Relaxed structures from a DFT study of gaseous GaMe(NH3); name: ammine(methyl)gallium

They can include metastable forms and fragments. An ion may have rearranged or come apart. Learned potentials proposed many of the starting structures.

The neutral form of GaMe(NH3) (1 C, 1 Ga, 6 H and 1 N atoms, singlet), relaxed in ωB97X-D3(BJ):
9
pbc="F F F"
Ga -0.325 -1.303 -1.061
C 1.348 -0.189 -0.629
H 1.193 0.875 -0.856
H 1.617 -0.26 0.433
H 2.216 -0.522 -1.209
N -1.413 0.183 0.643
H -1.269 1.152 0.38
H -0.96 0.04 1.539
H -2.407 0.025 0.758

The cation of GaMe(NH3) (1 C, 1 Ga, 6 H and 1 N atoms, charge +1, doublet), relaxed in ωB97X-D3(BJ):
9
pbc="F F F"
Ga -0.43 -0.921 -0.712
C 1.448 -0.289 -0.761
H 1.437 0.769 -1.034
H 1.869 -0.419 0.239
H 2.015 -0.865 -1.49
N -1.452 0.27 0.744
H -1.418 1.263 0.511
H -1.033 0.175 1.67
H -2.435 0.017 0.833
